Relaxed surfaces of Nb3Te2 (C2/m)

Miller indices refer to the conventional cell with roughly a = 14.7 Å, b = 3.6 Å, c = 13.3 Å, beta = 117.5°. A slab's termination, or an adsorbate's site, needn't be the most stable one. Unless it was free, the lattice is the bulk crystal's, which may come from another functional.

A (001) slab (18 Nb and 12 Te atoms), relaxed in r2SCAN+rVV10:
30
Lattice="7.2724 0 0 -1.8181 7.2001 0 0 0 24.4845" pbc="T T F"
Te 3.679 5.613 6.859
Te 0.009 5.808 7.26
Nb 3.927 0.483 7.925
Nb 7.035 0.512 7.944
Te 1.866 2.53 8.053
Te 5.469 2.753 8.505
Nb 2.09 5.297 9.284
Nb 5.189 5.446 9.349
Nb 1.893 0.128 9.855
Nb 5.378 0.319 10.163
Nb 0.287 2.254 10.445
Nb 3.383 2.378 10.473
Te 0.015 4.947 11.492
Te 3.606 5.081 11.823
Nb -1.635 7.197 12.175
Nb 1.623 7.19 12.295
Te 5.472 2.106 12.648
Te 1.792 2.241 12.978
Nb 5.695 4.809 13.998
Nb 1.519 4.934 14.026
Nb 3.7 6.868 14.308
Nb -0.087 7.06 14.616
Nb 3.889 1.742 15.121
Nb -0.284 1.89 15.187
Te 3.61 4.435 15.965
Te -0.06 4.658 16.418
Nb 2.044 6.675 16.527
Nb 5.151 6.705 16.546
Te 1.797 1.379 17.21
Te 5.4 1.574 17.612

A (20-1) slab (18 Nb and 12 Te atoms), relaxed in r2SCAN+rVV10 with the first 10 atoms held:
30
Lattice="3.6362 0 0 1.8181 11.9976 0 0 0 27.1377" pbc="T T F"
Te 3.636 7.182 11.576
Nb 1.818 9.235 12.063
Te 3.636 11.532 12.164
Nb 3.636 1.884 12.281
Te 1.818 4.035 12.55
Te 1.818 8.131 14.588
Nb 3.636 10.283 14.857
Te 3.636 0.635 14.974
Nb 1.818 2.932 15.074
Te 3.636 4.985 15.561
Te 3.636 8.147 7.237
Te 1.818 0.545 7.684
Nb 1.818 10.251 7.864
Te 1.818 4.948 8.026
Nb 3.636 2.857 8.24
Nb 1.818 7.455 9.355
Nb 3.636 9.632 9.875
Nb 1.818 11.935 9.961
Nb 1.818 2.219 10.194
Nb 3.636 4.522 10.324
Nb 3.636 7.644 16.814
Nb 1.818 9.947 16.943
Nb 1.818 0.231 17.177
Nb 3.636 2.535 17.263
Nb 1.818 4.712 17.783
Nb 3.636 9.31 18.898
Te 1.818 7.219 19.112
Nb 1.818 1.915 19.273
Te 1.818 11.621 19.454
Te 3.636 4.019 19.9

A (10-1) slab (18 Nb and 12 Te atoms), relaxed in r2SCAN+rVV10 with the first 12 atoms held:
30
Lattice="3.6362 0 0 0 14.1365 0 0 0 28.5585" pbc="T T F"
Nb 0 1.743 12.315
Nb 1.818 6.609 12.254
Nb 1.818 13.696 13.089
Te 0 4.527 13.35
Te 1.818 10.948 13.499
Nb 0 8.933 14.125
Nb 1.818 2.499 14.433
Te 0 0.484 15.06
Te 1.818 6.905 15.208
Nb 0 11.873 15.469
Nb 1.818 9.689 16.244
Nb 0 4.823 16.304
Te 0 7.154 7.013
Nb 1.818 5.297 8.225
Te 0 3.023 8.972
Nb 1.818 7.595 9.209
Nb 1.818 1.178 10.299
Nb 0 5.718 10.297
Te 0 13.18 10.93
Nb 1.818 3.697 11.239
Te 0 8.555 11.248
Te 1.818 2.877 17.311
Nb 0 7.735 17.319
Te 1.818 12.389 17.629
Nb 1.818 5.714 18.262
Nb 0 10.255 18.26
Nb 0 3.837 19.35
Te 1.818 8.409 19.587
Nb 0 6.135 20.333
Te 1.818 4.278 21.546
